Relaxed surfaces of Mn4B4Ga (Immm)

Miller indices refer to the conventional cell with roughly a = 3.0 Å, b = 18.6 Å, c = 3.0 Å. A slab's termination, or an adsorbate's site, needn't be the most stable one. Unless it was free, the lattice is the bulk crystal's, which may come from another functional.

A (010) slab (16 B, 4 Ga and 16 Mn atoms, net moment 40.7 μB), relaxed in r2SCAN:
36
Lattice="2.9584 0 0 0 6.0565 0 0 0 32.8985" pbc="T T F"
Ga 0 0 7.122
Mn 1.479 1.531 8.724
Mn 1.479 4.525 8.724
B 0 0 9.44
B 0 3.028 9.406
B 1.479 0 10.411
B 1.479 3.028 10.404
Mn 0 1.519 10.987
Mn 0 4.537 10.987
Mn 1.479 0 12.61
Mn 1.479 3.028 12.606
B 0 1.514 13.189
B 0 4.542 13.189
B 1.479 1.515 14.168
B 1.479 4.542 14.168
Mn 0 0 14.872
Mn 0 3.028 14.868
Ga 1.479 1.516 16.449
Ga 1.479 4.54 16.449
Mn 0 0 18.026
Mn 0 3.028 18.031
B 1.479 1.515 18.73
B 1.479 4.542 18.73
B 0 1.514 19.709
B 0 4.542 19.709
Mn 1.479 0 20.288
Mn 1.479 3.028 20.292
Mn 0 1.519 21.911
Mn 0 4.537 21.911
B 1.479 0 22.488
B 1.479 3.028 22.495
B 0 0 23.459
B 0 3.028 23.493
Mn 1.479 1.531 24.174
Mn 1.479 4.525 24.174
Ga 0 0 25.777

A (010) slab (8 B, 2 Ga and 8 Mn atoms, net moment 21.1 μB), relaxed in r2SCAN with the first 8 atoms held:
18
Lattice="3.0282 0 0 0 2.9584 0 0 0 31.3207" pbc="T T F"
Mn 0 1.479 12.599
B 1.514 0 13.19
B 1.514 1.479 14.165
Mn 0 0 14.871
Ga 1.514 1.479 16.449
Mn 0 0 18.027
B 1.514 1.479 18.734
B 1.514 0 19.708
Ga 0 0 7.033
Mn 1.514 1.479 8.722
B 0 0 9.415
B 0 1.479 10.394
Mn 1.514 0 10.985
Mn 0 1.479 20.29
Mn 1.514 0 21.906
B 0 1.479 22.495
B 0 0 23.509
Mn 1.514 1.479 24.157
